Relaxed crystal structures

CoBi3 (P21/c), relaxed in r2SCAN+rVV10:
{"group": "P2_1/c", "cell": {"a": 4.049, "b": 11.659, "c": 8.836, "beta": 92.28}, "sites": [["Co", "4e", 0.243, 0.0208, 0.4105], ["Bi", "4e", 0.2144, 0.093, 0.1248], ["Bi", "4e", 0.2538, 0.6732, 0.0884], ["Bi", "4e", 0.2668, 0.1033, 0.7003]]}

SrRh2Bi2 (P4/nmm), relaxed in r2SCAN+rVV10:
{"group": "P4/nmm", "origin": 2, "cell": {"a": 4.691, "c": 10.802}, "sites": [["Sr", "2c", 0.25, 0.25, 0.2452], ["Rh", "2a", 0.75, 0.25, 0], ["Rh", "2c", 0.25, 0.25, 0.6271], ["Bi", "2b", 0.75, 0.25, 0.5], ["Bi", "2c", 0.25, 0.25, 0.8733]]}

Mg4NiRh6Bi6 (Im-3m), relaxed in r2SCAN+rVV10:
{"group": "Im-3m", "cell": {"a": 8.658}, "sites": [["Mg", "8c", 0.25, 0.25, 0.25], ["Ni", "2a", 0, 0, 0], ["Rh", "12d", 0.25, 0, 0.5], ["Bi", "12e", 0.3072, 0, 0]]}

RuBi2 (Pnnm), relaxed in r2SCAN+rVV10:
{"group": "Pnnm", "cell": {"a": 6.199, "b": 6.929, "c": 3.313}, "sites": [["Ru", "2a", 0, 0, 0], ["Bi", "4g", 0.1864, 0.3548, 0]]}

MnIrBi4 (P21212), relaxed in r2SCAN+rVV10:
{"group": "P2_12_12", "cell": {"a": 6.149, "b": 7.003, "c": 7.126}, "sites": [["Mn", "2a", 0, 0, 0.1464], ["Ir", "2a", 0, 0, 0.6082], ["Bi", "4c", 0.2024, 0.3682, 0.1238], ["Bi", "4c", 0.1825, 0.3527, 0.6186]]}

MoNiBi4 (P21212), relaxed in r2SCAN+rVV10:
{"group": "P2_12_12", "cell": {"a": 6.15, "b": 7.016, "c": 6.957}, "sites": [["Mo", "2a", 0, 0, 0.1448], ["Ni", "2a", 0, 0, 0.6046], ["Bi", "4c", 0.201, 0.3636, 0.1322], ["Bi", "4c", 0.1805, 0.3489, 0.6131]]}

MoRuBi4 (P21212), relaxed in r2SCAN+rVV10:
{"group": "P2_12_12", "cell": {"a": 6.283, "b": 7.104, "c": 6.736}, "sites": [["Mo", "2a", 0, 0, 0.1288], ["Ru", "2a", 0, 0, 0.6207], ["Bi", "4c", 0.1896, 0.3632, 0.1299], ["Bi", "4c", 0.1813, 0.3519, 0.6211]]}

Na4RuPt6Bi6 (Im-3m), relaxed in r2SCAN+rVV10:
{"group": "Im-3m", "cell": {"a": 8.867}, "sites": [["Na", "8c", 0.25, 0.25, 0.25], ["Ru", "2a", 0, 0, 0], ["Pt", "12d", 0.25, 0, 0.5], ["Bi", "12e", 0.3084, 0, 0]]}

KBaRh3PtBi4 (P-1), relaxed in r2SCAN+rVV10:
{"group": "P-1", "cell": {"a": 4.799, "b": 9.77, "c": 10.518, "alpha": 88.05, "beta": 89.32, "gamma": 91.6}, "sites": [["Ba", "2i", 0.2555, 0.1333, 0.2426], ["K", "2i", 0.26, 0.6316, 0.2495], ["Pt", "2i", 0.7679, 0.1644, 0.0001], ["Rh", "2i", 0.6897, 0.6427, -0.0036], ["Rh", "2i", 0.2473, 0.1157, 0.6251], ["Rh", "2i", 0.2422, 0.6221, 0.62], ["Bi", "2i", 0.7512, 0.1263, 0.5014], ["Bi", "2i", 0.7464, 0.6264, 0.4937], ["Bi", "2i", 0.2628, 0.1104, 0.8848], ["Bi", "2i", 0.2008, 0.5942, 0.8777]]}

KBaRh3PtBi4 (P1), relaxed in r2SCAN+rVV10:
{"group": "P1", "cell": {"a": 4.918, "b": 9.589, "c": 10.473, "alpha": 89.95, "beta": 87.8, "gamma": 90.08}, "sites": [["Ba", "1a", 0.262, 0.125, 0.245], ["Ba", "1a", 0.7333, 0.8733, 0.7547], ["K", "1a", 0.2581, 0.6238, 0.2463], ["K", "1a", 0.7383, 0.3741, 0.753], ["Pt", "1a", 0.6791, 0.1248, 0.0054], ["Pt", "1a", 0.6716, 0.6253, 0.0061], ["Rh", "1a", 0.3187, 0.8728, 0.9912], ["Rh", "1a", 0.325, 0.3727, 0.9917], ["Rh", "1a", 0.2339, 0.1222, 0.6201], ["Rh", "1a", 0.2335, 0.625, 0.6241], ["Rh", "1a", 0.7624, 0.8757, 0.3777], ["Rh", "1a", 0.7619, 0.3731, 0.3747], ["Bi", "1a", 0.7437, 0.1264, 0.5025], ["Bi", "1a", 0.7442, 0.622, 0.5], ["Bi", "1a", 0.2521, 0.8714, 0.4958], ["Bi", "1a", 0.251, 0.3763, 0.4986], ["Bi", "1a", 0.2021, 0.126, 0.8797], ["Bi", "1a", 0.195, 0.6199, 0.8832], ["Bi", "1a", 0.8029, 0.8729, 0.1174], ["Bi", "1a", 0.8091, 0.3769, 0.1147]]}

KSrRh3PtBi4 (P-1), relaxed in r2SCAN+rVV10:
{"group": "P-1", "cell": {"a": 4.751, "b": 9.771, "c": 10.42, "alpha": 87.38, "beta": 89.43, "gamma": 91.38}, "sites": [["Sr", "2i", 0.2553, 0.1355, 0.2449], ["K", "2i", 0.2591, 0.6343, 0.2466], ["Pt", "2i", 0.7777, 0.1643, 0.0106], ["Rh", "2i", 0.6961, 0.6477, -0.011], ["Rh", "2i", 0.2479, 0.1101, 0.6294], ["Rh", "2i", 0.244, 0.6239, 0.6186], ["Bi", "2i", 0.7517, 0.1245, 0.503], ["Bi", "2i", 0.7473, 0.6281, 0.49], ["Bi", "2i", 0.2707, 0.1093, 0.8883], ["Bi", "2i", 0.2041, 0.5905, 0.8755]]}

KSrRh3PtBi4 (P4/nmm), relaxed in r2SCAN+rVV10:
{"group": "P4/nmm", "origin": 2, "cell": {"a": 4.439, "c": 25.304}, "sites": [["K", "2c", 0.25, 0.25, 0.8681], ["Sr", "2c", 0.25, 0.25, 0.379], ["Rh", "2a", 0.75, 0.25, 0], ["Rh", "4f", 0.75, 0.25, 0.2633], ["Pt", "2c", 0.25, 0.25, 0.5722], ["Bi", "2b", 0.75, 0.25, 0.5], ["Bi", "2c", 0.25, 0.25, 0.0589], ["Bi", "2c", 0.25, 0.25, 0.2032], ["Bi", "2c", 0.25, 0.25, 0.678]]}

KSrRh3PtBi4 (Pm), relaxed in r2SCAN+rVV10:
{"group": "Pm", "cell": {"a": 4.859, "b": 4.757, "c": 10.52, "beta": 87.96}, "sites": [["Sr", "1a", 0.26, 0, 0.238], ["K", "1b", 0.7345, 0.5, 0.7502], ["Rh", "1a", 0.6777, 0, -0.0004], ["Rh", "1b", 0.3003, 0.5, 0.9903], ["Rh", "1a", 0.2361, 0, 0.6167], ["Pt", "1b", 0.7609, 0.5, 0.3615], ["Bi", "1a", 0.7453, 0, 0.4998], ["Bi", "1b", 0.2496, 0.5, 0.4943], ["Bi", "1a", 0.2017, 0, 0.8767], ["Bi", "1b", 0.7866, 0.5, 0.1037]]}
